Relaxed surfaces of VFe2Si (Fm-3m)

Miller indices refer to the conventional cell with roughly a = 5.6 Å. A slab's termination, or an adsorbate's site, needn't be the most stable one. Unless it was free, the lattice is the bulk crystal's, which may come from another functional.

A (110) slab (12 Fe, 6 Si and 6 V atoms), relaxed in r2SCAN:
24
Lattice="4.0261 0 0 0 5.4962 0 0 0 24.6252" pbc="T T F"
V 2.013 0 7.341
Fe 0 1.409 7.252
Si 2.013 2.748 7.283
Fe 0 4.088 7.252
Si 0 0 9.274
Fe 2.013 1.363 9.306
V 0 2.748 9.269
Fe 2.013 4.132 9.306
V 2.013 0 11.317
Fe 0 1.372 11.3
Si 2.013 2.748 11.317
Fe 0 4.125 11.3
Si 0 0 13.309
Fe 2.013 1.376 13.325
V 0 2.748 13.308
Fe 2.013 4.12 13.325
Fe 0 1.385 15.319
Fe 0 4.112 15.319
V 2.013 0 15.356
Si 2.013 2.748 15.351
Si 0 0 17.342
V 0 2.748 17.284
Fe 2.013 1.339 17.373
Fe 2.013 4.157 17.373

A (331) slab (32 Fe, 16 Si and 16 V atoms, net moment 1.4 μB), relaxed in r2SCAN:
64
Lattice="4.0261 0 0 0 16.9731 0 0 0 24.9898" pbc="T T F"
V 0 13.32 7.433
Fe 2.013 14.686 7.635
Fe 0 6.265 7.733
Si 0 16.041 7.923
Si 2.013 7.626 7.975
Fe 2.013 0.334 8.22
Fe 0 8.894 8.258
V 0 1.689 8.632
V 2.013 10.233 8.605
Fe 2.013 3.071 8.85
Fe 0 11.548 8.98
Si 2.013 12.797 9.147
Si 0 4.35 9.25
Fe 2.013 5.723 9.481
Fe 0 14.181 9.534
V 0 7.069 9.896
V 2.013 15.538 9.886
Fe 2.013 8.429 10.242
Fe 0 16.864 10.233
Si 2.013 1.229 10.509
Si 0 9.73 10.547
Fe 0 2.544 10.86
Fe 2.013 11.048 10.865
V 2.013 3.91 11.168
V 0 12.395 11.201
Fe 0 5.23 11.526
Fe 2.013 13.714 11.487
Si 2.013 6.578 11.82
Si 0 15.053 11.858
Fe 0 7.918 12.192
Fe 2.013 16.39 12.165
V 0 0.757 12.49
V 2.013 9.249 12.5
Fe 2.013 2.087 12.798
Fe 0 10.589 12.825
Si 2.013 11.926 13.132
Si 0 3.428 13.17
Fe 2.013 4.776 13.464
Fe 0 13.265 13.503
V 0 6.096 13.822
V 2.013 14.584 13.789
Fe 2.013 7.461 14.13
Fe 0 15.931 14.125
Si 2.013 0.276 14.443
Si 0 8.776 14.481
Fe 0 1.577 14.747
Fe 2.013 10.115 14.757
V 2.013 2.937 15.094
V 0 11.441 15.104
Fe 0 4.283 15.509
Fe 2.013 12.798 15.456
Si 2.013 5.656 15.74
Si 0 14.182 15.842
Fe 2.013 15.431 16.009
Fe 0 6.935 16.14
V 2.013 8.317 16.357
V 0 16.746 16.384
Fe 2.013 1.111 16.732
Fe 0 9.672 16.77
Si 0 2.38 17.015
Si 2.013 10.938 17.067
Fe 2.013 3.741 17.257
Fe 0 12.293 17.355
V 2.013 13.659 17.557

A (211) slab (20 Fe, 10 Si and 10 V atoms, net moment 3.6 μB), relaxed in r2SCAN:
40
Lattice="4.0261 0 0 0 9.7492 0 0 0 24.774" pbc="T T F"
Fe 0 2.156 7.292
V 0 4.708 7.295
Fe 0 7.177 7.266
Si 0 9.541 7.356
Si 2.013 3.151 8.29
Fe 2.013 5.641 8.308
Fe 2.013 0.754 8.365
V 2.013 8.065 8.379
V 0 1.517 9.537
Fe 0 4.007 9.496
Si 0 6.425 9.569
Fe 0 8.833 9.626
Fe 2.013 2.349 10.649
V 2.013 4.757 10.656
Fe 2.013 7.199 10.672
Si 2.013 9.639 10.678
Fe 0 0.658 11.832
Si 0 3.093 11.819
Fe 0 5.524 11.829
V 0 7.964 11.846
V 2.013 1.445 12.928
Fe 2.013 3.885 12.945
Fe 2.013 8.751 12.942
Si 2.013 6.316 12.955
Fe 0 2.211 14.102
V 0 4.652 14.118
Fe 0 7.06 14.125
Si 0 9.519 14.096
Fe 2.013 0.576 15.148
Si 2.013 2.984 15.205
V 2.013 7.893 15.237
Fe 2.013 5.402 15.278
V 0 1.344 16.395
Fe 0 8.655 16.409
Fe 0 3.769 16.465
Si 0 6.258 16.484
Si 2.013 9.617 17.418
Fe 2.013 2.232 17.508
V 2.013 4.701 17.479
Fe 2.013 7.253 17.482
